Relaxed structures from a DFT study of interstitial C at the coincidence interface of tetragonal MoSi2(110) with Ru(0001)

They can include metastable forms and reference structures, such as a clean host or a free molecule. Learned potentials proposed many of the starting structures, and made any amorphous part.

A periodic cell (CMo42Ru76Si84), relaxed in r2SCAN with the first 40 atoms held:
203
Lattice="11.2827 3.9183 0 2.2264 11.755 0 -0.1415 0.4858 22.0889" pbc="T T T"
Ru 4.517 6.763 18.339
Ru 7.718 11.385 18.328
Ru 2.118 11.882 18.348
Ru 8.414 4.146 18.404
Ru 5.794 4.339 18.433
Ru 3.049 4.601 18.406
Ru 10.044 6.391 18.44
Ru 10.327 11.201 18.42
Ru 9.198 13.716 18.431
Ru 4.152 2.087 18.53
Ru 1.459 2.294 18.458
Ru 1.868 7.049 18.457
Ru 11.603 8.72 18.48
Ru 8.821 8.961 18.473
Ru 7.291 6.722 18.571
Ru 6.128 9.218 18.63
Ru 3.401 9.275 18.559
Ru 4.854 11.588 18.589
Ru 11.992 13.379 18.613
Si 0.218 2.161 20.59
Si 4.746 4.825 20.564
Si 9.343 4.796 20.554
Si 2.537 6.048 20.6
Si 4.74 10 20.601
Si 9.266 10.03 20.606
Si 9.257 12.56 20.561
Mo 2.497 3.477 20.746
Mo 4.809 7.426 20.72
Si 2.464 8.647 20.668
Si 7.117 8.63 20.689
Mo 2.495 11.251 20.725
Mo 6.958 11.342 20.727
Mo 11.532 11.267 20.733
Si 4.717 12.712 20.682
Si 4.84 2.19 20.785
Mo 7.038 3.479 20.784
Si 7.064 5.976 20.786
Mo 9.29 7.379 20.767
Si 11.446 14.008 20.783
Si 11.501 8.676 20.881
Si 3.797 6.276 0.834
Si 6.022 10.186 0.84
Si 3.754 11.477 0.842
Si 8.264 11.487 0.837
Si 1.527 2.348 0.866
Si 6.068 2.359 0.894
Si 8.311 3.649 0.86
Si 3.785 3.653 0.853
Mo 1.538 4.964 0.878
Mo 6.037 4.965 0.884
Mo 10.568 4.951 0.883
Si 8.311 6.266 0.879
Si 1.51 7.563 0.859
Si 6.037 7.574 0.86
Si 10.524 7.558 0.913
Mo 3.78 8.869 0.863
Mo 8.281 8.89 0.868
Si 10.548 10.187 0.857
Mo 6.008 12.8 0.87
Mo 10.536 12.776 0.876
Si 12.81 14.098 0.871
Si 0.396 1.699 3.115
Mo 2.662 3.017 3.127
Mo 7.18 3.013 3.131
Si 4.924 4.33 3.131
Si 9.447 4.325 3.119
Si 2.649 5.625 3.132
Si 7.155 5.621 3.122
Mo 4.908 6.934 3.13
Mo 9.424 6.935 3.135
Si 2.661 8.244 3.116
Si 11.699 8.25 3.131
Si 7.172 8.25 3.119
Si 4.891 9.538 3.115
Si 9.407 9.544 3.122
Mo 2.642 10.847 3.127
Mo 7.154 10.854 3.126
Mo 11.674 10.85 3.131
Si 4.904 12.162 3.122
Si 9.418 12.16 3.126
Si 7.135 13.459 3.122
Si 11.654 13.451 3.117
Si 1.55 2.39 5.378
Si 6.066 2.388 5.391
Si 3.778 3.682 5.394
Si 8.297 3.68 5.376
Mo 1.528 4.992 5.384
Mo 6.043 4.991 5.383
Mo 10.566 4.985 5.374
Si 3.788 6.301 5.386
Si 8.307 6.299 5.385
Si 1.511 7.593 5.387
Si 6.018 7.593 5.386
Si 10.544 7.595 5.39
Mo 3.774 8.908 5.385
Mo 8.293 8.906 5.375
Si 6.043 10.222 5.388
Si 10.562 10.221 5.393
Si 3.761 11.512 5.375
Si 8.272 11.513 5.389
Mo 6.023 12.83 5.375
Mo 10.54 12.827 5.381
Si 12.812 14.137 5.375
Si 0.426 1.761 7.61
Mo 2.663 3.054 7.639
Mo 7.183 3.065 7.633
Si 9.441 4.356 7.633
Mo 4.895 6.956 7.649
Mo 9.425 6.964 7.622
Si 7.191 8.281 7.608
Si 9.41 9.576 7.646
Mo 2.656 10.886 7.646
Mo 7.155 10.886 7.623
Mo 11.681 10.878 7.641
Si 4.924 12.212 7.625
Si 7.142 13.495 7.632
Si 11.648 13.483 7.612
Si 4.924 4.357 7.66
Si 2.637 5.645 7.688
Si 7.161 5.657 7.66
Si 2.651 8.269 7.663
Si 11.68 8.273 7.653
Si 4.911 9.569 7.652
Si 9.412 12.188 7.66
Mo 10.602 5.055 9.76
Si 6.076 7.644 9.752
Mo 8.287 8.937 9.836
Si 3.932 11.444 9.799
Mo 10.556 12.857 9.833
Si 8.356 14.056 9.809
Si 12.772 14.142 9.825
Mo 1.48 4.965 9.89
Mo 6.035 5.038 9.884
Si 10.456 7.7 9.917
Mo 3.796 8.922 9.877
Si 10.516 10.359 9.87
Mo 6.04 12.892 9.865
Si 1.559 2.417 9.983
Si 3.821 3.736 9.956
Si 8.286 3.745 10.049
Si 3.76 6.334 10.029
Si 8.316 6.279 9.989
Si 1.554 7.564 10.044
Si 8.235 11.513 10.034
Si 6.091 10.222 10.075
C 13.223 15.526 11.269
Ru 3.628 12.452 11.94
Ru 5.562 2.84 11.996
Ru 2.867 3.029 12.042
Ru 11.43 7.064 11.998
Ru 10.251 9.48 12.031
Ru 8.719 7.28 12.146
Ru 5.946 7.474 12.149
Ru 7.208 5.016 12.206
Ru 4.404 5.232 12.168
Ru 3.248 7.664 12.22
Ru 7.495 9.816 12.199
Ru 2.069 9.971 12.215
Ru 4.828 9.966 12.191
Ru 11.733 11.843 12.175
Ru 6.367 12.15 12.237
Ru 9.128 12.081 12.208
Ru 10.555 14.262 12.21
Ru 9.769 4.874 12.315
Ru 1.744 5.519 12.299
Ru 4.192 2.07 14.228
Ru 1.464 2.282 14.237
Ru 11.564 8.677 14.246
Ru 10.371 11.089 14.242
Ru 4.877 11.588 14.249
Ru 8.437 4.119 14.349
Ru 5.764 4.342 14.275
Ru 2.997 4.525 14.272
Ru 10.055 6.468 14.263
Ru 7.297 6.64 14.251
Ru 4.564 6.812 14.259
Ru 1.817 7.062 14.345
Ru 8.827 8.89 14.275
Ru 6.089 9.083 14.267
Ru 3.397 9.292 14.321
Ru 7.644 11.355 14.318
Ru 2.176 11.757 14.283
Ru 11.906 13.407 14.284
Ru 9.122 13.681 14.255
Ru 2.894 2.971 16.341
Ru 9.892 4.863 16.291
Ru 4.447 5.218 16.282
Ru 9.093 12.085 16.279
Ru 5.59 2.768 16.37
Ru 7.165 5.109 16.386
Ru 1.706 5.469 16.38
Ru 11.47 7.112 16.384
Ru 8.719 7.326 16.354
Ru 5.987 7.535 16.394
Ru 3.269 7.749 16.363
Ru 10.253 9.564 16.382
Ru 7.505 9.766 16.367
Ru 4.799 10.007 16.392
Ru 2.062 10.198 16.39
Ru 11.772 11.85 16.356
Ru 6.311 12.27 16.374
Ru 3.606 12.466 16.352
Ru 10.633 14.285 16.395

A periodic cell (CMo42Ru76Si84), relaxed in r2SCAN with the first 40 atoms held:
203
Lattice="11.2827 3.9183 0 2.2264 11.755 0 -0.1415 0.4858 22.0889" pbc="T T T"
Ru 4.517 6.763 18.339
Ru 7.718 11.385 18.328
Ru 2.118 11.882 18.348
Ru 8.414 4.146 18.404
Ru 5.794 4.339 18.433
Ru 3.049 4.601 18.406
Ru 10.044 6.391 18.44
Ru 10.327 11.201 18.42
Ru 9.198 13.716 18.431
Ru 4.152 2.087 18.53
Ru 1.459 2.294 18.458
Ru 1.868 7.049 18.457
Ru 11.603 8.72 18.48
Ru 8.821 8.961 18.473
Ru 7.291 6.722 18.571
Ru 6.128 9.218 18.63
Ru 3.401 9.275 18.559
Ru 4.854 11.588 18.589
Ru 11.992 13.379 18.613
Si 0.218 2.161 20.59
Si 4.746 4.825 20.564
Si 9.343 4.796 20.554
Si 2.537 6.048 20.6
Si 4.74 10 20.601
Si 9.266 10.03 20.606
Si 9.257 12.56 20.561
Mo 2.497 3.477 20.746
Mo 4.809 7.426 20.72
Si 2.464 8.647 20.668
Si 7.117 8.63 20.689
Mo 2.495 11.251 20.725
Mo 6.958 11.342 20.727
Mo 11.532 11.267 20.733
Si 4.717 12.712 20.682
Si 4.84 2.19 20.785
Mo 7.038 3.479 20.784
Si 7.064 5.976 20.786
Mo 9.29 7.379 20.767
Si 11.446 14.008 20.783
Si 11.501 8.676 20.881
Si 3.795 6.244 0.829
Si 6.019 10.155 0.838
Si 3.751 11.446 0.845
Si 8.26 11.456 0.839
Si 1.522 2.314 0.864
Si 6.065 2.326 0.895
Si 3.781 3.619 0.856
Si 8.308 3.616 0.865
Mo 1.534 4.933 0.879
Mo 6.034 4.933 0.883
Mo 10.563 4.919 0.885
Si 8.31 6.233 0.879
Si 1.507 7.532 0.859
Si 6.035 7.543 0.858
Si 10.522 7.524 0.912
Mo 3.776 8.838 0.863
Mo 8.278 8.859 0.868
Si 10.545 10.155 0.853
Mo 10.532 12.744 0.875
Mo 6.004 12.769 0.872
Si 12.808 14.067 0.872
Si 0.39 1.636 3.125
Mo 2.654 2.954 3.13
Mo 7.176 2.952 3.134
Si 4.92 4.266 3.127
Si 9.444 4.264 3.127
Si 2.642 5.561 3.127
Si 7.154 5.559 3.122
Mo 4.905 6.873 3.124
Mo 9.419 6.875 3.137
Si 2.657 8.185 3.11
Si 7.17 8.191 3.113
Si 11.69 8.185 3.124
Si 4.886 9.479 3.114
Si 9.402 9.484 3.122
Mo 2.636 10.788 3.13
Mo 7.149 10.792 3.128
Mo 11.668 10.789 3.128
Si 4.897 12.102 3.127
Si 9.412 12.1 3.124
Si 7.128 13.396 3.13
Si 11.649 13.391 3.119
Si 1.537 2.291 5.397
Si 6.058 2.296 5.394
Si 3.767 3.583 5.388
Si 8.294 3.589 5.39
Mo 1.515 4.899 5.373
Mo 6.039 4.901 5.377
Mo 10.558 4.899 5.388
Si 3.784 6.212 5.36
Si 8.308 6.208 5.389
Si 1.5 7.508 5.37
Si 6.021 7.507 5.363
Si 10.537 7.501 5.397
Mo 3.768 8.817 5.38
Mo 8.287 8.819 5.379
Si 6.033 10.139 5.39
Si 10.55 10.132 5.388
Si 3.753 11.427 5.389
Si 8.26 11.426 5.391
Mo 6.014 12.737 5.387
Mo 10.531 12.736 5.379
Si 12.803 14.05 5.385
Mo 2.648 2.932 7.642
Mo 7.176 2.937 7.635
Si 4.923 4.225 7.628
Si 2.603 5.518 7.591
Si 7.175 5.532 7.648
Mo 4.897 6.84 7.611
Mo 9.431 6.839 7.649
Si 2.632 8.156 7.638
Si 7.188 8.171 7.597
Si 4.897 9.461 7.639
Si 9.394 9.46 7.643
Mo 2.644 10.761 7.645
Mo 7.133 10.769 7.649
Mo 11.667 10.762 7.626
Si 11.64 13.368 7.622
Si 0.405 1.621 7.68
Si 9.45 4.239 7.677
Si 11.668 8.148 7.658
Si 4.891 12.081 7.682
Si 9.398 12.077 7.657
Si 7.123 13.374 7.653
Si 3.723 6.1 9.739
Si 6.087 7.472 9.731
Mo 6.063 4.876 9.828
Mo 3.754 8.741 9.84
Si 10.51 10.201 9.821
Mo 10.526 12.71 9.833
Si 8.345 13.928 9.845
Si 12.724 13.993 9.822
Si 3.847 3.589 9.934
Mo 1.509 4.855 9.868
Mo 10.61 4.855 9.888
Si 10.451 7.56 9.918
Mo 8.27 8.805 9.858
Mo 6.003 12.766 9.892
Si 1.545 2.287 10.014
Si 8.315 3.631 10.029
Si 8.308 6.152 10.05
Si 6.065 10.098 10.027
Si 3.772 11.298 9.965
Si 1.524 7.432 10.057
Si 8.227 11.389 10.074
C 4.507 7.119 11.189
Ru 5.575 2.9 11.998
Ru 2.879 3.084 12.05
Ru 11.459 7.071 11.984
Ru 3.655 12.517 12.038
Ru 4.419 5.304 12.111
Ru 10.27 9.557 12.076
Ru 4.827 10.086 12.132
Ru 2.134 10.28 12.062
Ru 7.247 5.057 12.184
Ru 8.763 7.309 12.166
Ru 6.115 7.621 12.203
Ru 7.537 9.889 12.196
Ru 11.765 11.92 12.192
Ru 9.136 12.128 12.216
Ru 10.595 14.3 12.182
Ru 9.839 4.894 12.28
Ru 1.715 5.566 12.282
Ru 3.119 7.889 12.32
Ru 6.408 12.242 12.283
Ru 4.211 2.135 14.245
Ru 1.489 2.329 14.248
Ru 3.019 4.586 14.239
Ru 11.57 8.704 14.244
Ru 10.385 11.15 14.24
Ru 2.182 11.83 14.24
Ru 9.147 13.723 14.248
Ru 8.457 4.159 14.338
Ru 5.77 4.399 14.256
Ru 10.063 6.481 14.268
Ru 7.319 6.672 14.262
Ru 4.581 6.872 14.296
Ru 8.845 8.923 14.284
Ru 6.095 9.159 14.266
Ru 3.394 9.396 14.315
Ru 7.66 11.4 14.341
Ru 4.907 11.623 14.274
Ru 11.964 13.481 14.258
Ru 1.806 7.085 14.359
Ru 2.901 3.012 16.335
Ru 9.9 4.88 16.294
Ru 4.453 5.238 16.281
Ru 9.105 12.115 16.282
Ru 5.604 2.805 16.363
Ru 7.166 5.125 16.398
Ru 1.712 5.482 16.391
Ru 11.472 7.135 16.376
Ru 8.731 7.347 16.355
Ru 5.997 7.566 16.397
Ru 3.265 7.789 16.365
Ru 10.263 9.591 16.381
Ru 7.513 9.787 16.364
Ru 4.8 10.037 16.4
Ru 2.07 10.242 16.381
Ru 11.778 11.891 16.35
Ru 6.319 12.297 16.383
Ru 3.607 12.493 16.352
Ru 10.643 14.31 16.372

A slab (CMo42Ru76Si84), relaxed in r2SCAN with the first 40 atoms held:
203
Lattice="11.2827 3.9183 0 2.2264 11.755 0 0 0 32.8" pbc="T T F"
Ru 11.174 4.045 12.641
Ru 4.517 6.763 12.632
Ru 7.718 11.385 12.621
Ru 8.414 4.146 12.697
Ru 5.794 4.339 12.726
Ru 3.049 4.601 12.699
Ru 10.044 6.391 12.733
Ru 10.327 11.201 12.713
Ru 9.198 13.716 12.724
Ru 4.152 2.087 12.823
Ru 1.459 2.294 12.751
Ru 1.868 7.049 12.75
Ru 11.603 8.72 12.773
Ru 8.821 8.961 12.766
Ru 7.291 6.722 12.864
Ru 6.128 9.218 12.923
Ru 3.401 9.275 12.852
Ru 4.854 11.588 12.882
Ru 11.992 13.379 12.906
Si 9.343 4.796 14.847
Si 4.746 4.825 14.857
Si 2.537 6.048 14.893
Si 11.501 6.079 14.883
Si 4.74 10 14.894
Si 9.266 10.03 14.899
Si 9.257 12.56 14.854
Si 2.491 0.957 14.975
Mo 2.497 3.477 15.039
Mo 4.809 7.426 15.013
Si 2.464 8.647 14.961
Si 7.117 8.63 14.982
Mo 2.495 11.251 15.018
Mo 6.958 11.342 15.02
Mo 11.532 11.267 15.026
Si 4.84 2.19 15.078
Mo 7.038 3.479 15.077
Si 7.064 5.976 15.079
Mo 9.29 7.379 15.06
Si 11.446 14.008 15.076
Si 11.501 8.676 15.174
C 10.383 11.184 5.537
Ru 10.25 9.497 6.436
Ru 11.898 11.921 6.44
Ru 1.369 0.729 6.51
Ru 5.638 2.804 6.501
Ru 2.917 2.996 6.505
Ru 9.913 4.867 6.522
Ru 7.19 5.063 6.512
Ru 4.441 5.262 6.517
Ru 1.782 5.429 6.507
Ru 11.473 7.131 6.498
Ru 8.708 7.318 6.503
Ru 5.996 7.546 6.513
Ru 3.268 7.741 6.507
Ru 7.449 9.774 6.514
Ru 4.787 10.018 6.499
Ru 2.053 10.233 6.504
Ru 8.987 12.134 6.455
Ru 6.334 12.264 6.506
Ru 10.622 14.427 6.513
Ru 4.215 2.098 8.543
Ru 1.481 2.31 8.542
Ru 11.231 3.955 8.539
Ru 5.765 4.368 8.545
Ru 3.012 4.562 8.534
Ru 10.033 6.462 8.533
Ru 4.572 6.86 8.538
Ru 1.83 7.057 8.531
Ru 11.571 8.711 8.517
Ru 8.831 8.912 8.528
Ru 6.081 9.118 8.546
Ru 3.369 9.335 8.536
Ru 10.389 11.165 8.539
Ru 7.626 11.375 8.531
Ru 4.906 11.587 8.539
Ru 11.924 13.453 8.538
Ru 9.185 13.679 8.531
Ru 8.478 4.175 8.555
Ru 7.295 6.653 8.551
Ru 1.384 0.716 10.649
Ru 2.906 2.995 10.636
Ru 9.898 4.875 10.584
Ru 4.45 5.241 10.574
Ru 8.722 7.344 10.644
Ru 3.256 7.768 10.638
Ru 11.801 11.871 10.628
Ru 9.088 12.089 10.562
Ru 5.615 2.778 10.661
Ru 7.179 5.117 10.671
Ru 1.71 5.491 10.677
Ru 11.462 7.134 10.668
Ru 5.988 7.553 10.674
Ru 10.255 9.592 10.669
Ru 7.508 9.789 10.659
Ru 4.788 10.013 10.663
Ru 2.059 10.213 10.672
Ru 6.322 12.279 10.665
Ru 10.648 14.307 10.676
Si 3.641 4.119 17.242
Si 8.167 4.116 17.249
Si 3.655 6.744 17.22
Si 5.895 8.041 17.247
Si 5.879 10.653 17.226
Si 10.405 10.655 17.244
Si 3.61 11.945 17.23
Si 12.65 11.949 17.247
Si 8.121 11.956 17.226
Mo 3.637 1.513 17.258
Si 1.382 2.815 17.253
Si 5.926 2.826 17.281
Mo 1.394 5.431 17.266
Mo 5.893 5.433 17.271
Mo 10.424 5.418 17.274
Si 8.168 6.734 17.266
Si 10.381 8.025 17.3
Mo 3.636 9.337 17.251
Mo 8.138 9.358 17.257
Mo 10.393 13.243 17.264
Si 12.667 14.566 17.259
Si 4.763 2.154 19.518
Mo 2.516 3.468 19.522
Mo 7.036 3.465 19.525
Si 4.78 4.78 19.522
Si 9.301 4.776 19.517
Si 2.506 6.076 19.526
Si 7.013 6.073 19.516
Si 11.533 6.068 19.514
Mo 4.765 7.385 19.522
Mo 9.278 7.387 19.529
Si 2.516 8.695 19.508
Si 7.027 8.702 19.512
Si 11.552 8.7 19.522
Si 4.747 9.99 19.507
Si 9.261 9.995 19.519
Mo 2.496 11.299 19.521
Mo 7.009 11.306 19.518
Mo 11.53 11.3 19.523
Si 4.756 12.613 19.518
Si 9.274 12.612 19.519
Si 11.51 13.903 19.511
Mo 3.649 1.507 21.779
Si 1.396 2.817 21.781
Si 5.913 2.817 21.782
Si 3.636 4.115 21.783
Si 8.155 4.115 21.785
Mo 1.382 5.426 21.781
Mo 5.899 5.424 21.781
Mo 10.416 5.426 21.779
Si 3.645 6.738 21.783
Si 8.159 6.735 21.786
Si 5.883 8.034 21.779
Si 10.401 8.034 21.785
Mo 3.63 9.344 21.778
Mo 8.146 9.344 21.779
Si 5.891 10.654 21.778
Si 10.409 10.655 21.782
Si 3.614 11.95 21.782
Si 8.13 11.951 21.78
Si 12.65 11.952 21.78
Mo 10.394 13.262 21.779
Si 12.657 14.572 21.779
Mo 2.516 3.466 24.026
Mo 7.033 3.466 24.026
Mo 4.764 7.385 24.026
Mo 9.281 7.385 24.027
Mo 2.494 11.303 24.025
Mo 7.011 11.303 24.025
Mo 11.529 11.303 24.025
Si 4.761 2.15 24.064
Si 4.787 4.782 24.065
Si 9.305 4.782 24.066
Si 2.493 6.069 24.065
Si 7.009 6.069 24.066
Si 11.527 6.069 24.065
Si 2.518 8.701 24.063
Si 7.035 8.701 24.064
Si 11.553 8.701 24.066
Si 4.74 9.987 24.063
Si 9.257 9.987 24.064
Si 4.765 12.618 24.064
Si 9.283 12.618 24.063
Si 11.506 13.905 24.064
Mo 3.65 1.507 26.219
Mo 1.381 5.426 26.22
Mo 5.898 5.425 26.22
Mo 10.416 5.425 26.22
Mo 3.629 9.344 26.218
Mo 8.146 9.344 26.219
Mo 10.394 13.262 26.219
Si 1.416 2.829 26.299
Si 5.934 2.829 26.299
Si 3.615 4.103 26.299
Si 8.132 4.103 26.299
Si 3.664 6.748 26.299
Si 8.182 6.748 26.3
Si 5.863 8.022 26.299
Si 10.38 8.022 26.299
Si 5.912 10.665 26.297
Si 10.43 10.666 26.298
Si 3.594 11.94 26.298
Si 8.111 11.94 26.297
Si 12.628 11.941 26.298
Si 12.678 14.584 26.298

A slab (CMo42Ru76Si84), relaxed in r2SCAN with the first 40 atoms held:
203
Lattice="11.2827 3.9183 0 2.2264 11.755 0 0 0 32.8" pbc="T T F"
Ru 11.174 4.045 12.641
Ru 4.517 6.763 12.632
Ru 7.718 11.385 12.621
Ru 8.414 4.146 12.697
Ru 5.794 4.339 12.726
Ru 3.049 4.601 12.699
Ru 10.044 6.391 12.733
Ru 10.327 11.201 12.713
Ru 9.198 13.716 12.724
Ru 4.152 2.087 12.823
Ru 1.459 2.294 12.751
Ru 1.868 7.049 12.75
Ru 11.603 8.72 12.773
Ru 8.821 8.961 12.766
Ru 7.291 6.722 12.864
Ru 6.128 9.218 12.923
Ru 3.401 9.275 12.852
Ru 4.854 11.588 12.882
Ru 11.992 13.379 12.906
Si 9.343 4.796 14.847
Si 4.746 4.825 14.857
Si 2.537 6.048 14.893
Si 11.501 6.079 14.883
Si 4.74 10 14.894
Si 9.266 10.03 14.899
Si 9.257 12.56 14.854
Si 2.491 0.957 14.975
Mo 2.497 3.477 15.039
Mo 4.809 7.426 15.013
Si 2.464 8.647 14.961
Si 7.117 8.63 14.982
Mo 2.495 11.251 15.018
Mo 6.958 11.342 15.02
Mo 11.532 11.267 15.026
Si 4.84 2.19 15.078
Mo 7.038 3.479 15.077
Si 7.064 5.976 15.079
Mo 9.29 7.379 15.06
Si 11.446 14.008 15.076
Si 11.501 8.676 15.174
C 10.487 12.772 5.514
Ru 11.89 11.81 6.395
Ru 8.976 12.029 6.413
Ru 10.629 14.455 6.396
Ru 1.359 0.721 6.514
Ru 5.577 2.837 6.5
Ru 2.926 2.992 6.507
Ru 9.925 4.861 6.523
Ru 7.17 5.063 6.512
Ru 4.452 5.255 6.521
Ru 1.699 5.47 6.509
Ru 11.454 7.142 6.508
Ru 8.718 7.336 6.516
Ru 5.987 7.54 6.512
Ru 3.261 7.768 6.515
Ru 10.257 9.527 6.502
Ru 7.533 9.799 6.513
Ru 4.786 10.014 6.505
Ru 2.121 10.252 6.506
Ru 6.332 12.291 6.516
Ru 4.21 2.098 8.545
Ru 1.478 2.312 8.544
Ru 11.226 3.958 8.542
Ru 5.772 4.37 8.545
Ru 3.002 4.569 8.531
Ru 10.033 6.457 8.537
Ru 4.567 6.864 8.538
Ru 11.571 8.707 8.534
Ru 8.829 8.912 8.543
Ru 6.095 9.118 8.544
Ru 3.373 9.333 8.536
Ru 10.388 11.174 8.507
Ru 4.906 11.588 8.544
Ru 11.925 13.45 8.53
Ru 9.181 13.669 8.522
Ru 8.473 4.18 8.578
Ru 7.289 6.654 8.55
Ru 1.842 7.049 8.57
Ru 7.607 11.371 8.571
Ru 1.38 0.717 10.647
Ru 2.903 2.996 10.632
Ru 9.901 4.87 10.589
Ru 4.45 5.241 10.572
Ru 8.719 7.343 10.648
Ru 3.26 7.776 10.647
Ru 11.797 11.87 10.622
Ru 9.091 12.09 10.559
Ru 5.616 2.779 10.659
Ru 7.174 5.115 10.674
Ru 1.708 5.487 10.671
Ru 11.462 7.132 10.672
Ru 5.988 7.553 10.673
Ru 10.255 9.598 10.668
Ru 7.506 9.783 10.658
Ru 4.786 10.012 10.661
Ru 2.06 10.215 10.67
Ru 6.316 12.285 10.678
Ru 10.642 14.31 10.65
Si 3.64 4.119 17.243
Si 8.166 4.116 17.25
Si 3.655 6.744 17.22
Si 5.894 8.041 17.247
Si 5.879 10.653 17.226
Si 10.404 10.654 17.244
Si 3.609 11.944 17.231
Si 12.648 11.949 17.247
Si 8.12 11.956 17.226
Mo 3.636 1.513 17.258
Si 1.381 2.814 17.252
Si 5.925 2.826 17.281
Mo 1.394 5.431 17.266
Mo 5.893 5.432 17.271
Mo 10.423 5.418 17.274
Si 8.168 6.734 17.266
Si 10.38 8.025 17.3
Mo 3.635 9.337 17.251
Mo 8.137 9.358 17.257
Mo 10.392 13.243 17.263
Si 12.666 14.566 17.259
Si 4.761 2.154 19.518
Mo 2.514 3.467 19.522
Mo 7.034 3.465 19.525
Si 4.778 4.78 19.522
Si 9.299 4.776 19.517
Si 2.504 6.076 19.526
Si 7.012 6.072 19.516
Si 11.531 6.068 19.514
Mo 4.763 7.385 19.522
Mo 9.277 7.387 19.529
Si 2.514 8.695 19.508
Si 7.026 8.702 19.512
Si 11.551 8.7 19.522
Si 4.745 9.99 19.507
Si 9.259 9.995 19.519
Mo 2.494 11.299 19.521
Mo 7.007 11.306 19.518
Mo 11.528 11.3 19.523
Si 4.755 12.613 19.518
Si 9.273 12.612 19.519
Si 11.508 13.903 19.511
Mo 3.646 1.507 21.779
Si 1.393 2.817 21.781
Si 5.91 2.817 21.782
Si 3.633 4.115 21.783
Si 8.152 4.115 21.785
Mo 1.379 5.426 21.781
Mo 5.896 5.424 21.781
Mo 10.413 5.426 21.779
Si 3.643 6.738 21.783
Si 8.156 6.735 21.786
Si 5.881 8.034 21.779
Si 10.399 8.034 21.785
Mo 3.627 9.344 21.777
Mo 8.143 9.344 21.779
Si 5.888 10.654 21.778
Si 10.406 10.654 21.782
Si 3.611 11.95 21.782
Si 8.127 11.951 21.78
Si 12.648 11.952 21.78
Mo 10.391 13.261 21.779
Si 12.655 14.572 21.779
Mo 2.512 3.466 24.026
Mo 7.03 3.466 24.026
Mo 4.761 7.385 24.026
Mo 9.278 7.385 24.027
Mo 2.491 11.303 24.025
Mo 7.008 11.303 24.025
Mo 11.526 11.303 24.025
Si 4.758 2.15 24.065
Si 4.784 4.782 24.065
Si 9.302 4.782 24.066
Si 2.489 6.069 24.065
Si 7.006 6.069 24.067
Si 11.523 6.069 24.065
Si 2.515 8.701 24.063
Si 7.032 8.701 24.064
Si 11.55 8.701 24.066
Si 4.737 9.987 24.063
Si 9.254 9.987 24.064
Si 4.762 12.618 24.064
Si 9.28 12.618 24.064
Si 11.502 13.905 24.064
Mo 3.646 1.507 26.219
Mo 1.377 5.426 26.22
Mo 5.894 5.425 26.22
Mo 10.412 5.425 26.22
Mo 3.625 9.344 26.218
Mo 8.143 9.344 26.219
Mo 10.39 13.262 26.219
Si 1.413 2.829 26.299
Si 5.93 2.829 26.299
Si 3.611 4.103 26.299
Si 8.129 4.103 26.299
Si 3.661 6.748 26.299
Si 8.178 6.748 26.3
Si 5.859 8.022 26.299
Si 10.377 8.022 26.3
Si 5.909 10.666 26.297
Si 10.426 10.666 26.298
Si 3.59 11.94 26.298
Si 8.107 11.94 26.297
Si 12.625 11.941 26.298
Si 12.674 14.584 26.298
